Relaxed structures from a DFT study of a (100) superlattice of rutile TiO2 and SiO2; 7 and 1 cation planes in turn, stress-free

They can include metastable forms, forms that only their symmetry keeps from distorting, and reference structures, such as a clean host or a free molecule. Many lattices were held, and may come from another functional. Learned potentials proposed many of the starting structures, and made any amorphous part.

A crystal, started in the rutile structure (Ti7SiO16), relaxed in PBEsol with the lattice free:
{"group": "P2/m", "cell": {"a": 4.534, "b": 2.907, "c": 18.264, "beta": 90.32}, "sites": [["O", "2m", 0.2828, 0, 0.5669], ["O", "2m", 0.2898, 0, 0.824], ["O", "2m", 0.3012, 0, 0.0793], ["O", "2m", 0.32, 0, 0.3337], ["O", "2n", 0.1809, 0.5, 0.4549], ["O", "2n", 0.1864, 0.5, 0.696], ["O", "2n", 0.2006, 0.5, 0.9516], ["O", "2n", 0.212, 0.5, 0.2067], ["Si", "1c", 0, 0, 0.5], ["Ti", "1a", 0, 0, 0], ["Ti", "2m", 0.0013, 0, 0.2546], ["Ti", "2n", 0.4992, 0.5, 0.3837], ["Ti", "2n", 0.4993, 0.5, 0.8721]]}

A crystal, started in the rutile structure (Ti7SiO16), relaxed in r2SCAN+rVV10 with the lattice free:
{"group": "P2/m", "cell": {"a": 4.521, "b": 2.916, "c": 18.231, "beta": 90.35}, "sites": [["O", "2m", 0.2814, 0, 0.5666], ["O", "2m", 0.2889, 0, 0.824], ["O", "2m", 0.3001, 0, 0.0795], ["O", "2m", 0.3198, 0, 0.3341], ["O", "2n", 0.1811, 0.5, 0.4551], ["O", "2n", 0.1869, 0.5, 0.6958], ["O", "2n", 0.2016, 0.5, 0.9517], ["O", "2n", 0.2127, 0.5, 0.207], ["Si", "1c", 0, 0, 0.5], ["Ti", "1a", 0, 0, 0], ["Ti", "2m", 0.0023, 0, 0.255], ["Ti", "2n", 0.4988, 0.5, 0.872], ["Ti", "2n", 0.4998, 0.5, 0.616]]}

A crystal, started in the rutile structure (Ti7SiO16), relaxed in LDA with the lattice free:
{"group": "P2/m", "cell": {"a": 4.492, "b": 2.887, "c": 18.113, "beta": 90.3}, "sites": [["O", "2m", 0.2839, 0, 0.5669], ["O", "2m", 0.2895, 0, 0.8241], ["O", "2m", 0.2993, 0, 0.0793], ["O", "2m", 0.3172, 0, 0.3335], ["O", "2n", 0.1807, 0.5, 0.4548], ["O", "2n", 0.1892, 0.5, 0.696], ["O", "2n", 0.2022, 0.5, 0.9517], ["O", "2n", 0.2119, 0.5, 0.2068], ["Si", "1c", 0, 0, 0.5], ["Ti", "1a", 0, 0, 0], ["Ti", "2m", 0.0018, 0, 0.2548], ["Ti", "2n", 0.499, 0.5, 0.8722], ["Ti", "2n", 0.4994, 0.5, 0.3834]]}
